Relaxed structures: Tl2AgTiF6

Biaxial strain was applied to Tl2AgTiF6 in the (001) plane. Positive strain is tensile. Indices refer to the conventional cell of the ordered crystal (Fm-3m). The atoms and the rest of the lattice relaxed, so that the only stress is the imposed one.

Tl2AgTiF6 (Fm-3m), unstable to distortion according to a learned potential, relaxed in PBE (GPAW):
{"group": "Fm-3m", "cell": {"a": 9.058}, "sites": [["Ag", "4b", 0, 0, 0.5], ["F", "24e", 0, 0, 0.2116], ["Ti", "4a", 0, 0, 0], ["Tl", "8c", 0.25, 0.25, 0.25]]}

Tl2AgTiF6 (Fm-3m), +0.5% biaxial strain in the (001) plane, relaxed in PBE (GPAW):
{"group": "I4/mmm", "cell": {"a": 6.437, "c": 9.02}, "sites": [["Ag", "2b", 0, 0, 0.5], ["F", "4e", 0, 0, 0.2123], ["F", "8h", 0.2106, 0.2106, 0], ["Ti", "2a", 0, 0, 0], ["Tl", "4d", 0, 0.5, 0.25]]}

Tl2AgTiF6 (Fm-3m), +1% biaxial strain in the (001) plane, relaxed in PBE (GPAW):
{"group": "I4/mmm", "cell": {"a": 6.469, "c": 8.981}, "sites": [["Ag", "2b", 0, 0, 0.5], ["F", "4e", 0, 0, 0.2131], ["F", "8h", 0.2095, 0.2095, 0], ["Ti", "2a", 0, 0, 0], ["Tl", "4d", 0, 0.5, 0.25]]}

Tl2AgTiF6 (Fm-3m), +1.5% biaxial strain in the (001) plane, relaxed in PBE (GPAW):
{"group": "I4/mmm", "cell": {"a": 6.501, "c": 8.942}, "sites": [["Ag", "2b", 0, 0, 0.5], ["F", "4e", 0, 0, 0.2139], ["F", "8h", 0.2084, 0.2084, 0], ["Ti", "2a", 0, 0, 0], ["Tl", "4d", 0, 0.5, 0.25]]}

Tl2AgTiF6 (Fm-3m), +1.5% biaxial strain in the (001) plane, other dimensions held, relaxed in PBE (GPAW):
{"group": "I4/mmm", "cell": {"a": 6.501, "c": 9.058}, "sites": [["Ag", "2b", 0, 0, 0.5], ["F", "4e", 0, 0, 0.2111], ["F", "8h", 0.2082, 0.2082, 0], ["Ti", "2a", 0, 0, 0], ["Tl", "4d", 0, 0.5, 0.25]]}
